Relaxed structures: Mo0.5W0.5Se2 on PbI2

In the stack, the two sheets are strained by up to about 3% to share a cell.

The stack (I18Mo8Pb9Se32W8), relaxed in r2SCAN+rVV10:
75
Lattice="13.4637 0 0 -6.7313 11.6596 0 0 0 24.7467" pbc="T T F"
I 0 2.589 6.96
I 4.488 2.591 6.959
I 8.976 2.592 6.959
I -2.245 6.477 6.958
I 2.245 6.476 6.957
I 6.733 6.477 6.959
I -4.489 10.365 6.96
I 0 10.365 6.957
I 4.491 10.365 6.958
Pb 4.492 -0.001 8.881
Pb 8.974 -0.001 8.885
Pb 13.462 -0.001 8.878
Pb -2.246 3.889 8.884
Pb 2.245 3.891 8.881
Pb 6.734 3.887 8.887
Pb -4.487 7.77 8.884
Pb 0.001 7.774 8.886
Pb 4.487 7.772 8.885
I 2.25 1.299 10.79
I 6.739 1.296 10.815
I 11.208 1.297 10.804
I -0.002 5.193 10.811
I 4.492 5.188 10.815
I 8.975 5.181 10.82
I -2.234 9.061 10.81
I 2.24 9.066 10.819
I 6.728 9.057 10.803
Se 5.346 1.139 14.441
Se 8.731 1.142 14.434
Se 0.316 4.048 14.449
Se 3.668 4.047 14.44
Se 7.043 4.057 14.434
Se 10.411 4.051 14.433
Se -1.371 6.972 14.433
Se 1.99 6.967 14.429
Se 5.362 6.976 14.435
Se 8.722 6.977 14.434
Se -3.06 9.895 14.45
Se 0.305 9.887 14.428
Se 3.686 9.892 14.438
Se 1.99 1.14 14.465
Se 12.099 1.138 14.453
Se 7.044 9.895 14.452
Mo 0.304 0.167 16.102
W 3.681 0.174 16.095
Mo 7.035 0.167 16.077
W 10.414 0.174 16.084
Mo -1.378 3.082 16.089
W 1.999 3.088 16.095
Mo 5.353 3.082 16.082
W 8.732 3.088 16.076
Mo -3.062 5.996 16.076
W 0.316 6.002 16.078
Mo 3.67 5.996 16.077
W 7.048 6.003 16.077
Mo -4.744 8.912 16.089
W -1.367 8.918 16.078
Mo 1.988 8.912 16.074
W 5.366 8.918 16.083
Se 1.996 1.144 17.738
Se 5.36 1.142 17.729
Se 8.725 1.144 17.719
Se 12.083 1.142 17.736
Se 0.311 4.062 17.729
Se 3.677 4.058 17.729
Se 7.046 4.058 17.72
Se 10.402 4.056 17.724
Se -1.371 6.973 17.718
Se 1.99 6.972 17.721
Se 5.361 6.971 17.719
Se 8.722 6.967 17.725
Se -3.05 9.884 17.729
Se 0.309 9.884 17.72
Se 3.677 9.886 17.722
Se 7.038 9.88 17.736
